Relaxed structures from a DFT study of the aqueous equilibrium [Al(H3SiO4)(H2O)5]²⁺ + H3SiO4⁻ ⇌ [Al(H3SiO4)2(H2O)4]⁺ + H2O; ligand, in any protonation state: silicate

They can include metastable forms and fragments. Learned potentials proposed many of the starting structures.

A dissolved species (1 Al, 14 H, 12 O and 2 Si atoms, charge +1, singlet), relaxed in B3LYP-D4 in a continuum of water:
29
pbc="F F F"
Al 0.019 0.029 -0.005
O 0.388 0.678 1.633
Si 0.659 2.135 2.217
O -0.574 3.181 1.864
O 1.965 2.704 1.373
O 0.861 2.201 3.838
O -0.357 -0.614 -1.644
Si -0.704 -2.052 -2.227
O 0.589 -3.014 -1.834
O -1.034 -2.128 -3.827
O -2.067 -2.561 -1.444
O -1.253 1.522 -0.324
O -1.486 -1.008 0.761
O 1.511 1.074 -0.771
O 1.279 -1.462 0.31
H 1.219 -2.219 -0.32
H -1.891 -1.696 0.185
H -0.316 -1.993 -4.464
H -1.227 2.283 0.298
H 2.227 3.634 1.451
H 1.862 1.798 -0.201
H -2.428 -3.448 -1.587
H -1.309 3.274 2.49
H 1.447 1.56 4.27
H -1.338 1.876 -1.223
H 0.572 -3.967 -2.005
H 1.415 1.423 -1.672
H -1.385 -1.386 1.649
H 1.354 -1.825 1.207

A dissolved species (1 Al, 12 H, 11 O and 2 Si atoms, charge +1, singlet), relaxed in B3LYP-D4 in a continuum of water:
26
pbc="F F F"
Al 1.225 0.171 -0.1
O 0.594 -1.462 -0.126
Si -0.623 -2.218 -0.851
O -2.089 -1.875 -0.222
O -0.499 -1.713 -2.431
O -0.552 -3.85 -0.747
O 0.035 1.453 0.034
Si -1.239 1.783 0.937
O -1.836 3.296 0.782
O -0.737 1.489 2.487
O -2.465 0.773 0.498
O 1.291 0.234 -2.053
O 1.538 0.195 1.834
O 3.051 0.531 -0.214
H -2.268 -0.94 0.029
H -1.21 -1.89 -3.065
H 0.196 -4.307 -1.16
H -1.33 4.044 1.133
H -1.355 1.506 3.233
H -3.361 0.926 0.836
H 0.622 -0.378 -2.459
H 1.214 1.093 -2.499
H 0.775 0.571 2.343
H 1.811 -0.626 2.276
H 3.645 0.661 0.545
H 3.565 0.534 -1.038

A dissolved species (1 Al, 14 H, 12 O and 2 Si atoms, charge +1, singlet), relaxed in B3LYP-D4 in a continuum of water:
29
pbc="F F F"
Al -0.119 0.027 0.008
O 0.207 0.599 1.68
Si 0.491 2.014 2.347
O -0.787 2.979 1.926
O 1.812 2.761 1.681
O 0.665 1.833 3.964
O -0.45 -0.547 -1.665
Si -0.623 -1.973 -2.347
O 0.799 -2.777 -2.065
O -1.001 -1.977 -3.938
O -1.877 -2.716 -1.568
O -1.56 1.369 -0.161
O -1.438 -1.259 0.724
O 1.163 1.355 -0.734
O 1.353 -1.286 0.17
H 1.534 -1.681 1.038
H -1.76 -1.957 0.107
H -0.337 -1.691 -4.583
H -1.493 2.129 0.464
H 2.689 2.572 2.047
H 1.702 1.877 -0.103
H -2.113 -3.636 -1.756
H -0.725 3.943 2.005
H 0.855 2.609 4.512
H -1.739 1.728 -1.045
H 0.905 -3.706 -2.321
H 1.737 1.089 -1.469
H -1.265 -1.676 1.583
H 1.376 -2.005 -0.503

A dissolved species (1 Al, 14 H, 12 O and 2 Si atoms, charge +1, singlet), relaxed in B3LYP-D4 in a continuum of water:
29
pbc="F F F"
Al -0.359 -0.508 0.003
O -1.281 0.13 1.413
Si -1.107 1.36 2.41
O -0.991 2.804 1.614
O -2.319 1.535 3.495
O 0.371 1.131 3.122
O 0.517 -1.181 -1.404
Si 1.546 -0.815 -2.56
O 3.035 -1.491 -2.402
O 1.646 0.844 -2.541
O 1.122 -1.359 -4.051
O 1.373 -0.156 0.932
O -0.296 1.302 -0.769
O -0.395 -2.307 0.812
O -2.071 -0.841 -0.921
H -1.801 3.301 1.423
H -2.645 0.755 3.968
H 0.757 1.826 3.677
H 3.507 -1.354 -1.567
H 2.178 1.313 -3.201
H 0.249 -1.113 -4.39
H 1.296 0.229 1.837
H 2.013 -0.883 0.976
H -0.396 2.073 -0.177
H 0.44 1.461 -1.408
H -0.343 -3.075 0.219
H -1.086 -2.498 1.467
H -2.092 -1.534 -1.601
H -2.868 -0.95 -0.377

A dissolved species (1 Al, 12 H, 11 O and 2 Si atoms, charge +1, singlet), relaxed in B3LYP-D4 in a continuum of water:
26
pbc="F F F"
Al 0.294 -0.252 -0.232
O 1.78 0.817 -1.104
Si 2.956 0.014 -0.188
O 1.846 -0.892 0.523
O 3.844 1.045 0.708
O 4.005 -0.799 -1.127
O -0.975 -1.14 0.648
Si -2.427 -0.73 1.161
O -3.287 -1.89 1.923
O -2.197 0.487 2.254
O -3.222 -0.172 -0.183
O 0.362 -1.58 -1.69
O -0.943 0.671 -1.429
O 0.16 1.272 1.043
H 1.868 1.517 -1.768
H 3.398 1.623 1.346
H 4.91 -0.473 -1.241
H -3.65 -2.627 1.409
H -2.946 0.964 2.642
H -4.111 0.208 -0.117
H 0.918 -2.366 -1.554
H 0.526 -1.278 -2.599
H -1.894 0.517 -1.201
H -0.832 1.628 -1.561
H -0.636 1.254 1.624
H 0.257 2.181 0.715

A dissolved species with 12 outer waters (1 Al, 38 H, 24 O and 2 Si atoms, charge +1, singlet), relaxed in B3LYP-D4 in a continuum of water:
65
pbc="F F F"
Al 0.839 -0.003 0.107
O 0.998 0.802 1.731
Si 1.204 2.329 2.182
O -0.029 3.265 1.582
O 2.598 2.84 1.499
O 1.154 2.478 3.813
O 0.738 -0.847 -1.476
Si 0.034 -2.184 -1.977
O 0.692 -3.455 -1.163
O 0.216 -2.451 -3.586
O -1.58 -2.077 -1.589
O 0.238 1.642 -0.759
O -0.994 -0.482 0.61
O 2.718 0.577 -0.246
O 1.527 -1.686 0.902
H 1.308 -2.514 0.425
H -1.526 -0.951 -0.068
H 0.053 -1.667 -4.182
H -0.079 2.396 -0.229
H 2.801 3.811 1.38
H 2.931 1.424 0.207
H -2.106 -2.922 -1.5
H -0.928 2.876 1.713
H 1.705 1.85 4.358
H -0.272 1.609 -1.621
H 0.319 -4.358 -1.312
H 2.976 0.682 -1.176
H -1.536 0.231 1.042
H 1.367 -1.817 1.865
O 1.035 -1.142 3.554
H 0.894 -0.34 2.981
H 0.157 -1.387 3.882
O -1.089 1.507 -3.044
H -1.362 2.376 -3.377
H -1.932 1.02 -2.825
O -3.192 -0.036 -2.444
H -3.696 0.262 -1.671
H -2.663 -0.807 -2.125
O 2.487 0.583 5.176
H 2 -0.166 4.759
H 2.254 0.551 6.116
O -0.557 -5.767 -1.902
H -0.299 -6.676 -1.687
H -0.432 -5.658 -2.882
O -0.182 -5.03 -4.484
H -0.985 -5.067 -5.025
H -0.06 -4.075 -4.268
O -0.225 -0.239 -5.028
H -0.481 0.444 -4.362
H 0.593 0.092 -5.429
O 0.332 5.912 0.918
H 0.1 4.975 1.116
H 0.034 6.062 0.008
O 3.018 5.454 1.182
H 3.499 5.664 0.367
H 2.083 5.736 1.016
O -2.885 -4.401 -1.386
H -3.219 -4.565 -0.491
H -2.133 -5.03 -1.502
O -1.397 1.359 4.521
H -1.2 0.447 4.783
H -0.516 1.777 4.404
O -2.183 1.567 1.919
H -2.047 1.423 2.891
H -3.123 1.776 1.806
